Relaxed structures: Im-3m Nb(100) on Pmc21 InGaN2(010) [wurtzite (10-10)]

5 cells of Nb(100) on 3 of InGaN2(010), with [001] along [100]; the film is strained by +1.4% and −0.7% in the plane and −0.3% along its normal. The learned potential PET-MAD placed the film on the substrate, for up to three pairs of terminations. DFT then relaxed up to 6 Å on each side of the interface, with the rest of the substrate held and the rest of the film rigid, and the same atoms of each slab alone.

The interface (Ga24In24N48Nb35), relaxed in r2SCAN+rVV10:
131
Lattice="3.3411 0 0 0 16.349 0 0 0 48" pbc="T T F"
N 1.67 3.511 7.444
N 1.67 8.96 7.444
N 1.67 14.41 7.444
Ga 1.668 5.277 7.81
Ga 1.668 10.726 7.81
Ga 1.668 16.176 7.81
N 3.338 0.595 8.393
In 0.001 2.744 8.392
N 3.338 6.044 8.393
In 0.001 8.194 8.392
N 3.338 11.494 8.393
In 0.001 13.643 8.392
In 3.338 5.421 10.545
In 3.338 10.87 10.545
In 3.338 16.32 10.545
N 3.34 3.261 10.555
N 3.34 8.711 10.555
N 3.34 14.161 10.555
Ga 1.67 2.728 11.457
Ga 1.67 8.178 11.457
Ga 1.67 13.627 11.457
N 1.668 0.78 11.568
N 1.668 6.23 11.568
N 1.668 11.679 11.568
N 1.671 3.499 13.246
N 1.671 8.948 13.246
N 1.671 14.398 13.246
Ga 1.671 5.442 13.345
Ga 1.671 10.892 13.345
Ga 1.671 16.341 13.345
N 0 0.553 14.254
In 0 2.724 14.32
N 0 6.003 14.254
In 0 8.173 14.32
N 0 11.453 14.254
In 0 13.623 14.32
In 0 -0.001 16.344
In 0 5.449 16.344
In 0 10.898 16.344
N 0 3.278 16.41
N 0 8.728 16.41
N 0 14.177 16.41
Ga 1.671 2.717 17.319
Ga 1.671 8.167 17.319
Ga 1.671 13.617 17.319
N 1.671 0.774 17.417
N 1.671 6.223 17.417
N 1.671 11.673 17.417
N 1.671 3.499 19.095
N 1.671 8.948 19.095
N 1.671 14.398 19.095
Ga 1.671 5.442 19.194
Ga 1.671 10.892 19.194
Ga 1.671 16.341 19.194
N 0 0.553 20.103
N 0 6.003 20.103
N 0 11.453 20.103
In 0 2.724 20.169
In 0 8.173 20.169
In 0 13.623 20.169
In 0 -0.001 22.192
In 0 5.449 22.192
In 0 10.898 22.192
N 0 3.278 22.258
N 0 8.728 22.258
N 0 14.177 22.258
Ga 1.671 2.717 23.167
Ga 1.671 8.167 23.167
Ga 1.671 13.617 23.167
N 1.671 0.774 23.266
N 1.671 6.223 23.266
N 1.671 11.673 23.266
N 1.669 3.523 24.94
Ga 1.663 5.47 25.043
N 1.678 8.923 24.974
Ga 1.675 10.874 25.038
N 1.675 14.387 24.951
Ga 1.661 16.317 24.996
N 3.329 0.58 25.848
N 0.005 11.431 25.922
In 3.341 2.728 25.983
N 3.331 6.005 25.978
In 0.007 13.587 26.018
In 0.009 8.2 26.103
In 3.295 0.028 27.87
In 3.292 5.269 27.999
In 0.037 11.083 28.087
N 0.043 14.258 28.1
N 3.338 3.086 28.159
N 0.042 8.793 28.236
Ga 1.682 2.486 29.132
N 1.637 6.173 29.077
Ga 1.732 8.126 29.103
N 1.623 0.522 29.178
Ga 1.727 13.879 29.159
N 1.757 10.937 30.688
Nb 0.383 6.148 30.799
Nb 0.083 12.333 30.761
Nb 0.268 16.181 30.831
Nb 0.077 9.581 30.871
Nb 0.069 3.399 31.095
Nb 1.781 14.396 32.327
Nb 1.805 1.371 32.465
Nb 1.766 7.819 32.453
Nb 1.804 4.67 32.679
Nb 1.746 11.115 32.779
Nb 0.119 16.022 34.066
Nb 0.08 2.879 34.198
Nb 0.105 6.252 34.198
Nb 0.071 9.431 34.204
Nb 0.075 12.848 34.184
Nb 1.747 1.293 35.809
Nb 1.747 4.563 35.809
Nb 1.747 7.833 35.809
Nb 1.747 11.103 35.809
Nb 1.747 14.372 35.809
Nb 0.077 2.929 37.466
Nb 0.077 6.199 37.466
Nb 0.077 9.469 37.466
Nb 0.077 12.738 37.466
Nb 0.077 16.008 37.466
Nb 1.746 1.291 39.123
Nb 1.746 4.56 39.123
Nb 1.746 7.83 39.123
Nb 1.746 11.1 39.123
Nb 1.746 14.37 39.123
Nb 0.073 2.923 40.581
Nb 0.073 6.192 40.581
Nb 0.073 9.462 40.581
Nb 0.073 12.732 40.581
Nb 0.073 16.002 40.581

The strained slab of Im-3m Nb(100) alone (Nb35), relaxed in r2SCAN+rVV10:
35
Lattice="3.3411 0 0 0 16.349 0 0 0 23.04" pbc="T T F"
Nb 0.034 2.988 6.776
Nb 0.027 6.261 6.776
Nb 0.035 9.53 6.778
Nb 0.029 12.8 6.776
Nb 0.031 16.074 6.777
Nb 1.708 1.365 8.211
Nb 1.708 4.634 8.207
Nb 1.708 7.904 8.21
Nb 1.708 11.174 8.21
Nb 1.709 14.444 8.208
Nb 0.043 3.003 9.861
Nb 0.042 6.274 9.861
Nb 0.044 9.544 9.861
Nb 0.043 12.814 9.862
Nb 0.043 16.083 9.862
Nb 1.718 1.373 11.518
Nb 1.718 4.643 11.518
Nb 1.718 7.912 11.518
Nb 1.718 11.182 11.518
Nb 1.718 14.452 11.518
Nb 0.048 3.008 13.175
Nb 0.048 6.278 13.175
Nb 0.048 9.548 13.175
Nb 0.048 12.818 13.175
Nb 0.048 16.088 13.175
Nb 1.716 1.37 14.832
Nb 1.716 4.64 14.832
Nb 1.716 7.91 14.832
Nb 1.716 11.18 14.832
Nb 1.716 14.449 14.832
Nb 0.043 3.002 16.29
Nb 0.043 6.272 16.29
Nb 0.043 9.542 16.29
Nb 0.043 12.812 16.29
Nb 0.043 16.081 16.29

The interface (Ga24In24N48Nb35), relaxed in r2SCAN+rVV10:
131
Lattice="3.3411 0 0 0 16.349 0 0 0 46.08" pbc="T T F"
N 0.001 3.218 6.501
N 0.001 8.668 6.501
N 0.001 14.117 6.501
In 3.34 5.247 6.727
In 3.34 10.697 6.727
In 3.34 16.146 6.727
Ga 1.672 2.714 7.34
Ga 1.672 8.164 7.34
Ga 1.672 13.613 7.34
N 1.669 0.776 7.542
N 1.669 6.226 7.542
N 1.669 11.676 7.542
N 1.67 3.503 9.193
N 1.67 8.953 9.193
N 1.67 14.402 9.193
Ga 1.671 5.433 9.365
Ga 1.671 10.883 9.365
Ga 1.671 16.332 9.365
N 0 0.567 10.217
N 0 6.016 10.217
N 0 11.466 10.217
In 0 2.741 10.262
In 0 8.19 10.262
In 0 13.64 10.262
In 0 -0.001 12.299
In 0 5.449 12.299
In 0 10.898 12.299
N 0 3.278 12.365
N 0 8.728 12.365
N 0 14.177 12.365
Ga 1.671 2.717 13.273
Ga 1.671 8.167 13.273
Ga 1.671 13.617 13.273
N 1.671 0.774 13.372
N 1.671 6.223 13.372
N 1.671 11.673 13.372
N 1.671 3.499 15.05
N 1.671 8.948 15.05
N 1.671 14.398 15.05
Ga 1.671 5.442 15.149
Ga 1.671 10.892 15.149
Ga 1.671 16.341 15.149
N 0 0.553 16.058
In 0 2.724 16.124
N 0 6.003 16.058
In 0 8.173 16.124
N 0 11.453 16.058
In 0 13.623 16.124
In 0 -0.001 18.147
In 0 5.449 18.147
In 0 10.898 18.147
N 0 3.278 18.213
N 0 8.728 18.213
N 0 14.177 18.213
Ga 1.671 2.717 19.122
Ga 1.671 8.167 19.122
Ga 1.671 13.617 19.122
N 1.671 0.774 19.221
N 1.671 6.223 19.221
N 1.671 11.673 19.221
N 1.671 3.499 20.898
N 1.671 8.948 20.898
N 1.671 14.398 20.898
Ga 1.671 5.442 20.997
Ga 1.671 10.892 20.997
Ga 1.671 16.341 20.997
N 0 0.553 21.906
N 0 6.003 21.906
N 0 11.453 21.906
In 0 2.724 21.972
In 0 8.173 21.972
In 0 13.623 21.972
In 3.307 0.006 23.993
In 0.017 5.44 23.985
In 3.307 10.878 23.974
N 3.293 14.196 24.031
N 0.033 3.283 24.075
N 0.007 8.701 24.072
Ga 1.621 13.645 24.921
Ga 1.707 2.707 24.995
Ga 1.68 8.192 25.024
N 1.634 11.706 25.011
N 1.636 0.78 25.075
N 1.683 6.232 25.115
N 1.724 9.026 26.733
N 1.591 14.406 26.672
N 1.814 3.492 26.763
Ga 1.767 5.382 26.79
Ga 1.614 10.959 26.757
Ga 1.564 16.336 26.834
N 3.238 0.589 27.789
N 3.276 11.368 27.784
In 3.276 13.723 27.881
In 0.195 2.789 28.059
In 0.09 8.777 28.1
N 1.918 6.056 28.501
Nb 2.42 0.613 29.694
Nb 2.408 11.317 29.701
Nb 1.921 4.548 29.822
Nb 1.912 7.371 30.066
Nb 1.655 14.242 30.185
Nb 0.354 2.617 31.303
Nb 0.333 9.365 31.391
Nb 0.268 5.924 31.661
Nb 0.343 12.548 31.672
Nb 0.32 15.836 31.734
Nb 2.059 1.155 33.171
Nb 1.971 4.298 33.162
Nb 1.962 7.662 33.213
Nb 2.06 10.84 33.165
Nb 1.956 14.156 33.307
Nb 0.327 2.717 34.841
Nb 0.327 5.987 34.841
Nb 0.327 9.256 34.841
Nb 0.327 12.526 34.841
Nb 0.327 15.796 34.841
Nb 1.998 1.083 36.499
Nb 1.998 4.353 36.499
Nb 1.998 7.622 36.499
Nb 1.998 10.892 36.499
Nb 1.998 14.162 36.499
Nb 0.325 2.714 38.156
Nb 0.325 5.984 38.156
Nb 0.325 9.254 38.156
Nb 0.325 12.524 38.156
Nb 0.325 15.793 38.156
Nb 1.993 1.076 39.613
Nb 1.993 4.346 39.613
Nb 1.993 7.616 39.613
Nb 1.993 10.886 39.613
Nb 1.993 14.156 39.613
